Relaxed structures: Pnnm Zr2Se(110) on F-43m AlAs(110)

2 cells of Zr2Se(110) on 6 of AlAs(110), with [001] along [1-1-2]; the film is strained by −3.1% and −4.1% in the plane and +4.0% along its normal. The learned potential PET-MAD placed the film on the substrate, for up to three pairs of terminations. DFT then relaxed up to 6 Å on each side of the interface, with the rest of the substrate held and the rest of the film rigid, and the same atoms of each slab alone.

The interface (54 Al, 54 As, 48 Se and 96 Zr atoms), relaxed in r2SCAN+rVV10:
252
Lattice="4.0073 5.6672 0 -16.0292 11.3344 0 0 0 51.2" pbc="T T F"
As -2.008 4.08 6.779
As 2 4.08 6.779
As -10.022 9.747 6.779
As -6.015 9.747 6.779
As -2.008 9.747 6.779
As -10.022 15.415 6.779
Al -4.011 5.238 7.458
Al -0.003 5.238 7.458
Al -12.025 10.905 7.458
Al -8.018 10.905 7.458
Al -4.011 10.905 7.458
Al -12.025 16.573 7.458
Al -2.003 2.849 8.901
Al 2.004 2.849 8.901
Al -10.018 8.516 8.901
Al -6.01 8.516 8.901
Al -2.003 8.516 8.901
Al -10.018 14.183 8.901
As -0.001 1.425 9.014
As -8.015 7.093 9.014
As -4.008 7.093 9.014
As -0.001 7.093 9.014
As -12.023 12.76 9.014
As -8.015 12.76 9.014
As -2.003 4.222 10.978
As 2.005 4.222 10.978
Al -4.006 5.652 11.017
Al 0.001 5.652 11.017
As -10.017 9.889 10.978
As -6.01 9.889 10.978
As -2.003 9.889 10.978
Al -12.02 11.32 11.017
Al -8.013 11.32 11.017
Al -4.006 11.32 11.017
As -10.017 15.556 10.978
Al -12.02 16.987 11.017
As 0 1.417 13
Al -2.004 2.834 13
Al 2.004 2.834 13
As -8.015 7.084 13
As -4.007 7.084 13
As 0 7.084 13
Al -10.018 8.501 13
Al -6.011 8.501 13
Al -2.004 8.501 13
As -12.022 12.751 13
As -8.015 12.751 13
Al -10.018 14.168 13
Al 0 0 15.004
As -6.011 4.25 15.004
As -2.004 4.25 15.004
As 2.004 4.25 15.004
Al -8.015 5.667 15.004
Al -4.007 5.667 15.004
Al 0 5.667 15.004
As -14.026 9.918 15.004
As -10.018 9.918 15.004
As -6.011 9.918 15.004
Al -12.022 11.334 15.004
Al -8.015 11.334 15.004
As 0 1.417 17.008
Al -2.004 2.834 17.008
Al 2.004 2.834 17.008
As -8.015 7.084 17.008
As -4.007 7.084 17.008
As 0 7.084 17.008
Al -10.018 8.501 17.008
Al -6.011 8.501 17.008
Al -2.004 8.501 17.008
As -12.022 12.751 17.008
As -8.015 12.751 17.008
Al -10.018 14.168 17.008
As 2.01 4.279 18.931
As -6.031 4.289 18.961
As -2.023 4.287 18.993
Al -8.045 5.724 19.048
Al -4.03 5.666 18.953
Al 0.006 5.675 19.017
Al -11.971 11.252 18.956
As -10.005 15.552 19.017
Al -12.005 16.981 18.968
As -9.99 9.838 19.11
As -6.025 9.953 19.057
Al -8.037 11.369 19.106
As -0.016 1.557 20.847
As -4.034 7.229 20.828
Al -13.936 14.104 20.817
Al -1.913 8.473 20.874
As -11.991 12.65 20.932
Al -2.038 2.902 20.998
Al -9.996 14.074 20.986
As 0.051 7.015 21.081
As -8.011 7.172 21.054
Al -6.032 8.657 21.167
As -8.014 12.664 21.246
Al -10.074 8.537 21.283
Al 3.936 5.579 22.561
Al -4.077 5.733 22.672
As 2.166 4.034 22.814
As -1.985 9.745 22.909
As -1.924 4.291 23.042
Al -7.883 5.792 23.049
Al -12.13 11.369 23.034
As -10.198 15.501 22.97
Al 0.337 5.601 23.181
As -10.176 9.821 23.434
As -6.035 9.888 23.351
Al -8.062 11.434 23.531
Zr -1.983 7.067 24.188
Zr -3.99 4.113 24.821
Zr -12.295 14.29 24.943
Zr -14.179 11.495 25.154
Se 3.129 5.678 25.434
Se 1.082 2.707 25.517
Zr -6.539 8.133 25.523
Zr -1.104 4.411 25.723
Zr 0.766 7.106 25.731
Se -3.814 8.306 25.745
Zr -4.544 10.923 25.703
Se -5.879 5.572 25.884
Se -11.589 11.799 25.946
Se -9.616 14.545 25.959
Zr -9.403 10.238 26.119
Zr -7.445 12.979 26.149
Se -8.863 7.676 26.918
Se -6.867 10.467 26.96
Se -3.045 3.551 27.447
Zr 1.536 4.582 27.407
Zr -0.509 1.76 27.472
Zr -3.795 6.2 27.481
Se -1.093 6.416 27.504
Zr -1.811 9.051 27.478
Zr -13.369 13.023 27.747
Zr -11.404 15.838 27.706
Zr -12.376 10.169 27.998
Zr -10.347 12.993 28.052
Zr -6.763 6.196 28.419
Zr -4.759 9.011 28.375
Se -9.847 10.489 28.858
Se -7.823 13.332 28.863
Zr -7.686 8.962 29.122
Zr -5.672 11.788 29.102
Zr -1.234 4.397 29.251
Zr 0.765 7.234 29.253
Se 0.944 2.869 29.518
Se 2.942 5.695 29.514
Zr -4.183 4.362 30.011
Zr -2.181 7.193 30.037
Zr -14.594 11.726 30.46
Zr -12.59 14.56 30.46
Zr -11.559 11.711 30.696
Zr -9.555 14.544 30.696
Se -7.832 6.953 30.941
Se -5.828 9.787 30.941
Zr -5.117 7.164 30.972
Zr -10.497 8.821 31.001
Zr -3.113 9.997 30.972
Zr -8.493 11.654 31.001
Se -2.107 2.886 31.351
Se -0.104 5.72 31.351
Zr 0.461 3.197 32.171
Zr 2.465 6.031 32.171
Se -5.132 5.042 32.645
Zr -2.471 5.271 32.576
Se -3.129 7.875 32.645
Zr -0.467 8.105 32.576
Zr -7.836 9.067 32.607
Zr -5.832 11.901 32.607
Se -13.331 12.938 32.585
Se -11.327 15.771 32.585
Se -10.084 10.662 33.022
Se -8.08 13.496 33.022
Zr -12.767 10.424 33.42
Zr -10.764 13.257 33.42
Zr -7.1 6.423 33.875
Zr -5.096 9.256 33.875
Zr -1.811 2.71 34.334
Zr 0.192 5.544 34.334
Zr -15.345 12.232 34.331
Zr -13.341 15.065 34.331
Zr -10.064 8.517 34.792
Zr -8.06 11.35 34.792
Zr -4.393 4.517 35.242
Zr -2.389 7.35 35.242
Se -5.077 7.113 35.643
Se -3.073 9.946 35.643
Se -12.031 9.901 36.02
Se -10.027 12.734 36.02
Se -1.823 4.84 36.079
Se 0.181 7.674 36.079
Zr -7.327 8.708 36.058
Zr -5.324 11.542 36.058
Zr -12.689 12.504 36.086
Zr -10.685 15.338 36.086
Zr 0.408 3.247 36.492
Zr 2.412 6.081 36.492
Se -15.059 12.056 37.313
Se -13.056 14.889 37.313
Zr -6.662 6.118 37.665
Se -9.332 7.99 37.727
Zr -4.658 8.952 37.665
Zr -10.047 10.614 37.693
Se -7.329 10.823 37.727
Zr -8.043 13.447 37.693
Zr -3.603 6.066 37.963
Zr -1.6 8.9 37.963
Zr -2.568 3.218 38.205
Zr -0.565 6.051 38.205
Zr -12.969 10.578 38.665
Zr -10.966 13.412 38.665
Se -0.064 3.577 39.177
Se 1.939 6.411 39.177
Zr -13.923 13.376 39.439
Zr -11.919 16.209 39.439
Zr -7.491 8.816 39.505
Zr -5.488 11.649 39.505
Se -5.32 7.293 39.706
Se -3.317 10.126 39.706
Zr -10.442 8.779 40.325
Zr -8.438 11.613 40.325
Zr -4.827 4.816 40.667
Zr -2.823 7.649 40.667
Zr -1.788 4.794 40.94
Zr 0.216 7.628 40.94
Se -14.104 11.377 41.242
Se -12.1 14.211 41.242
Zr -0.728 1.92 41.267
Zr 1.275 4.753 41.267
Zr -11.363 11.56 41.294
Zr -9.359 14.393 41.294
Se -8.324 7.284 41.605
Se -6.32 10.118 41.605
Zr -5.743 7.586 42.361
Zr -3.739 10.42 42.361
Se -3.532 6.029 42.78
Se -1.528 8.863 42.78
Zr -8.648 9.641 42.856
Zr -6.644 12.474 42.856
Zr -14.129 13.518 42.892
Zr -12.126 16.351 42.892
Se -11.329 9.41 43.056
Se -9.325 12.243 43.056
Se -0.28 3.731 43.333
Se 1.724 6.564 43.333
Zr -2.968 3.507 43.453
Zr -0.965 6.341 43.453
Zr -13.388 10.866 43.88
Zr -11.384 13.7 43.88
Zr -7.904 6.977 44.407
Zr -5.9 9.81 44.407
Zr -5.54 5.32 44.473
Zr -3.536 8.154 44.473

The strained slab of Pnnm Zr2Se(110) alone (48 Se and 96 Zr atoms), relaxed in r2SCAN+rVV10:
144
Lattice="4.0073 5.6672 0 -16.0292 11.3344 0 0 0 33.6" pbc="T T F"
Zr -3.729 4.189 6.921
Zr -1.845 6.853 6.921
Zr -14.186 11.443 7.414
Zr -12.168 14.295 7.414
Se 1.188 2.711 7.54
Se 3.166 5.562 7.536
Se -5.857 5.558 7.717
Se -3.841 8.409 7.715
Zr -1.006 4.261 7.937
Zr 0.964 7.12 7.899
Se -11.539 11.711 7.91
Se -9.529 14.54 7.912
Zr -6.49 8.145 8.118
Zr -4.492 10.981 8.121
Zr -9.38 10.188 8.512
Zr -7.376 13.021 8.514
Se -8.861 7.698 9.304
Se -6.859 10.529 9.306
Zr -3.805 6.245 9.466
Zr -1.792 9.071 9.475
Zr -0.458 1.748 9.59
Se -3.066 3.599 9.556
Zr 1.547 4.583 9.59
Se -1.068 6.425 9.556
Zr -13.347 12.99 9.88
Zr -11.345 15.824 9.882
Zr -12.317 10.137 10.072
Zr -10.315 12.969 10.073
Zr -6.736 6.191 10.524
Zr -4.728 9.031 10.524
Se -9.853 10.516 11.085
Se -7.85 13.351 11.086
Zr -1.252 4.432 11.367
Zr 0.747 7.27 11.366
Zr -7.686 8.992 11.364
Zr -5.686 11.828 11.365
Se 0.94 2.886 11.669
Se 2.942 5.721 11.671
Zr -4.203 4.393 12.131
Zr -2.194 7.234 12.131
Zr -14.597 11.75 12.633
Zr -12.594 14.583 12.633
Zr -11.562 11.734 12.869
Zr -9.559 14.568 12.869
Se -7.835 6.976 13.114
Zr -5.121 7.187 13.145
Se -5.832 9.81 13.114
Zr -3.117 10.021 13.145
Zr -10.501 8.844 13.174
Zr -8.497 11.678 13.174
Se -2.111 2.909 13.524
Se -0.107 5.743 13.524
Zr 0.458 3.221 14.344
Zr 2.461 6.054 14.344
Zr -2.475 5.295 14.749
Zr -0.471 8.128 14.749
Se -5.136 5.065 14.818
Se -3.132 7.899 14.818
Zr -7.84 9.091 14.78
Zr -5.836 11.924 14.78
Se -13.335 12.961 14.758
Se -11.331 15.795 14.758
Se -10.088 10.685 15.195
Se -8.084 13.519 15.195
Zr -12.771 10.447 15.593
Zr -10.767 13.281 15.593
Zr -7.103 6.446 16.048
Zr -5.1 9.28 16.048
Zr -1.815 2.734 16.507
Zr 0.189 5.567 16.507
Zr -15.349 12.255 16.504
Zr -13.345 15.088 16.504
Zr -10.067 8.54 16.965
Zr -8.064 11.374 16.965
Zr -4.396 4.54 17.415
Zr -2.393 7.374 17.415
Se -5.081 7.136 17.816
Se -3.077 9.97 17.816
Zr -7.331 8.732 18.231
Se -12.034 9.924 18.192
Zr -5.327 11.565 18.231
Se -10.031 12.758 18.192
Se -1.826 4.863 18.252
Se 0.177 7.697 18.252
Zr -12.693 12.527 18.259
Zr -10.689 15.361 18.259
Zr 0.405 3.271 18.665
Zr 2.408 6.104 18.665
Se -15.063 12.079 19.486
Se -13.059 14.913 19.486
Zr -6.666 6.141 19.838
Zr -4.662 8.975 19.838
Se -9.336 8.013 19.9
Zr -10.051 10.637 19.866
Se -7.332 10.847 19.9
Zr -8.047 13.471 19.866
Zr -3.607 6.09 20.136
Zr -1.603 8.923 20.136
Zr -2.572 3.241 20.378
Zr -0.568 6.075 20.378
Zr -12.973 10.602 20.838
Zr -10.969 13.435 20.838
Se -0.068 3.601 21.35
Se 1.936 6.434 21.35
Zr -13.926 13.399 21.612
Zr -11.923 16.233 21.612
Zr -7.495 8.839 21.678
Zr -5.491 11.673 21.678
Se -5.324 7.316 21.879
Se -3.32 10.15 21.879
Zr -10.446 8.803 22.498
Zr -8.442 11.636 22.498
Zr -4.83 4.839 22.84
Zr -2.827 7.673 22.84
Zr -1.792 4.818 23.113
Zr 0.212 7.651 23.113
Zr -0.732 1.943 23.44
Zr 1.272 4.777 23.44
Se -14.108 11.401 23.415
Se -12.104 14.234 23.415
Zr -11.366 11.583 23.467
Zr -9.363 14.417 23.467
Se -8.328 7.307 23.778
Se -6.324 10.141 23.778
Zr -5.747 7.61 24.534
Zr -3.743 10.443 24.534
Se -3.536 6.052 24.953
Se -1.532 8.886 24.953
Zr -8.652 9.664 25.029
Zr -6.648 12.498 25.029
Zr -14.133 13.541 25.064
Zr -12.129 16.375 25.064
Se -11.332 9.433 25.229
Se -9.329 12.267 25.229
Se -0.283 3.754 25.506
Se 1.72 6.588 25.506
Zr -2.972 3.531 25.626
Zr -0.968 6.364 25.626
Zr -13.392 10.889 26.053
Zr -11.388 13.723 26.053
Zr -5.544 5.343 26.646
Zr -7.908 7 26.581
Zr -3.54 8.177 26.646
Zr -5.904 9.834 26.581
